Relaxed point defects in Sb4Se3S3 (Pmc21)

Each is one defect in a periodic cell, named by the atoms that it adds and removes. Nearby atoms may have rearranged, and its site needn't be the most stable one. Unless it was free, the lattice is the bulk crystal's, which may come from another functional.

As in place of one Se atom (AsS18Sb24Se17, charge -1), relaxed in r2SCAN+rVV10:
60
Lattice="0 11.4071 0 0 0 11.6107 11.7391 0 0" pbc="T T T"
Se 0 7.06 0.276
Se 3.912 7.057 0.281
Se 7.831 7.055 0.282
S 1.994 2.24 1.005
S 9.81 2.239 1.002
S 5.901 2.253 1.02
Sb 1.963 9.013 1.382
Sb 5.88 9.005 1.372
Sb 9.797 9.017 1.386
Se 0.007 10.857 2.14
Se 3.919 10.856 2.122
Se 7.828 10.858 2.122
S 1.953 5.065 3.007
S 5.884 5.089 2.97
S 9.802 5.074 3.01
Sb 0.003 3.334 3.705
Sb 3.906 3.362 3.671
Sb 7.845 3.366 3.67
S 0.025 7.847 3.905
S 3.915 7.875 3.951
S 7.877 7.88 3.956
Se 5.874 1.426 4.732
Se 1.968 1.417 4.768
Se 9.773 1.411 4.774
Sb 5.885 6.522 5.039
Sb 1.956 6.613 5.017
Sb 9.819 6.616 5.023
Sb 3.893 10.361 5.734
Sb 7.799 10.358 5.732
Sb 11.722 10.51 5.815
Se 3.943 4.426 6.024
Se 7.8 4.418 6.029
Se -0.001 4.353 6.082
S 1.939 9.148 6.823
S 5.83 9.144 6.843
S 9.736 9.162 6.831
Sb 5.858 2.436 7.121
Sb 1.881 2.295 7.238
Sb 9.84 2.293 7.241
Se 3.928 0.556 7.896
Se 7.79 0.557 7.893
As 11.733 0.544 8.022
S 1.954 6.337 8.814
S 5.868 6.332 8.819
S 9.776 6.338 8.819
Sb 3.902 8.064 9.485
Sb 7.816 8.062 9.486
Sb 11.733 8.071 9.488
S 3.9 3.545 9.771
S 7.795 3.542 9.77
S 11.717 3.545 9.775
Se 1.958 10.014 10.569
Se 5.871 10.002 10.567
Se 9.793 10.022 10.571
Sb 1.946 4.808 10.846
Sb 9.757 4.804 10.845
Sb 5.851 4.802 10.856
Sb 0.025 0.973 11.535
Sb 3.937 1.008 11.545
Sb 7.847 1.008 11.544

As in place of one Se atom (AsS18Sb24Se17, charge +1), loosely relaxed in r2SCAN+rVV10:
60
Lattice="0 11.4071 0 0 0 11.6107 11.7391 0 0" pbc="T T T"
Sb 0.03 0.969 0.01
Se 3.835 6.877 0.206
Se 7.914 6.868 0.205
Se 0.004 7.037 0.273
S 2.035 2.206 1.093
S 9.761 2.192 1.094
S 5.912 2.259 1.058
Sb 1.94 8.933 1.354
Sb 9.818 8.937 1.36
Sb 5.876 9.05 1.44
Se 3.939 10.806 2.133
Se 7.804 10.803 2.136
Se 0.007 10.753 2.183
S 1.938 5.129 3.027
S 9.802 5.134 3.031
S 5.889 5.152 2.957
Sb 3.922 3.398 3.646
Sb 7.835 3.404 3.643
Sb 0.003 3.331 3.687
S 0.016 7.865 3.996
S 3.889 7.926 3.981
S 7.885 7.945 3.996
Se 5.867 1.451 4.724
Se 1.949 1.482 4.76
Se 9.796 1.466 4.768
Sb 5.875 6.621 5.018
Sb 2.067 6.505 5.105
Sb 9.679 6.507 5.12
Sb 11.705 9.988 5.383
Sb 3.866 10.429 5.728
Sb 7.822 10.398 5.719
Se 3.983 4.521 5.99
Se 7.766 4.516 5.996
Se 11.73 4.42 6.051
S 5.821 9.221 6.838
S 1.833 9.319 6.895
S 9.814 9.265 6.88
Sb 5.858 2.328 7.166
Sb 1.959 2.5 7.156
Sb 9.736 2.472 7.159
Se 3.889 0.606 7.909
Se 7.814 0.586 7.908
As 0.003 1.173 8.448
S 1.913 6.293 8.735
S 9.823 6.293 8.734
S 5.867 6.299 8.809
Sb 3.927 8.022 9.453
Sb 7.804 8.01 9.457
Sb 0.002 8.089 9.496
S 11.717 3.154 9.726
S 3.934 3.509 9.785
S 7.782 3.509 9.781
Se 5.869 9.844 10.557
Se 1.976 9.983 10.566
Se 9.778 9.982 10.572
Sb 9.69 4.825 10.742
Sb 2.044 4.842 10.759
Sb 5.86 4.789 10.887
Sb 3.943 1.028 11.584
Sb 7.855 1.015 11.58
